Relaxed crystal structures

La2CuInS5 (Pnma), relaxed in r2SCAN:
{"group": "Pnma", "cell": {"a": 11.605, "b": 3.963, "c": 16.915}, "sites": [["La", "4c", 0.0194, 0.25, 0.1784], ["La", "4c", 0.364, 0.25, 0.0925], ["Cu", "4c", 0.4134, 0.25, 0.4986], ["In", "4c", 0.3052, 0.25, 0.8609], ["S", "4c", 0.0127, 0.25, 0.694], ["S", "4c", 0.1018, 0.25, 0.9278], ["S", "4c", 0.1132, 0.25, 0.4617], ["S", "4c", 0.2594, 0.25, 0.273], ["S", "4c", 0.3182, 0.25, 0.6154]]}

Ag2InBS4 (I-4), relaxed in r2SCAN:
{"group": "I-4", "cell": {"a": 5.657, "c": 10.108}, "sites": [["Ag", "2a", 0, 0, 0], ["Ag", "2c", 0, 0.5, 0.25], ["In", "2b", 0, 0, 0.5], ["B", "2d", 0, 0.5, 0.75], ["S", "8g", 0.1993, 0.2954, 0.6437]]}

CdInSbTe (R3m), relaxed in r2SCAN:
{"group": "R3m", "cell": {"a": 4.631, "c": 22.8}, "sites": [["Cd", "3a", 0, 0, 0], ["In", "3a", 0, 0, 0.496], ["Sb", "3a", 0, 0, 0.123], ["Te", "3a", 0, 0, 0.6216]]}

CdInSbTe (Pmn21), relaxed in r2SCAN:
{"group": "Pmn2_1", "cell": {"a": 4.626, "b": 9.287, "c": 6.568}, "sites": [["Cd", "2a", 0, 0.8675, 0], ["In", "2a", 0, 0.3854, -0.0071], ["Te", "2a", 0, 0.1245, 0.7565], ["Sb", "2a", 0, 0.6295, 0.7384]]}

CuHgInTe3 (Cm), relaxed in r2SCAN:
{"group": "Cm", "cell": {"a": 14.894, "b": 4.48, "c": 6.358, "beta": 115.26}, "sites": [["Cu", "2a", 0, 0, 0], ["Hg", "2a", 0.3408, 0, 0.3254], ["In", "2a", 0.6624, 0, 0.6395], ["Te", "2a", 0.1546, 0, 0.9096], ["Te", "2a", 0.5008, 0, 0.2017], ["Te", "2a", 0.8446, 0, 0.6056]]}

CuHgInTe3 (C2221), relaxed in r2SCAN:
{"group": "C222_1", "cell": {"a": 6.323, "b": 19.165, "c": 6.329}, "sites": [["Cu", "4b", 0, 0.9218, 0.25], ["In", "4b", 0, 0.5816, 0.25], ["Hg", "4b", 0, 0.2485, 0.25], ["Te", "4a", 0.7795, 0, 0], ["Te", "8c", 0.2332, 0.1592, 0.9799]]}

CdInSbTe (Pmm2), relaxed in r2SCAN:
{"group": "Pmm2", "cell": {"a": 4.696, "b": 4.633, "c": 6.522}, "sites": [["Cd", "1a", 0, 0, 0], ["In", "1d", 0.5, 0.5, 0.5315], ["Te", "1b", 0, 0.5, 0.2675], ["Sb", "1c", 0.5, 0, 0.772]]}
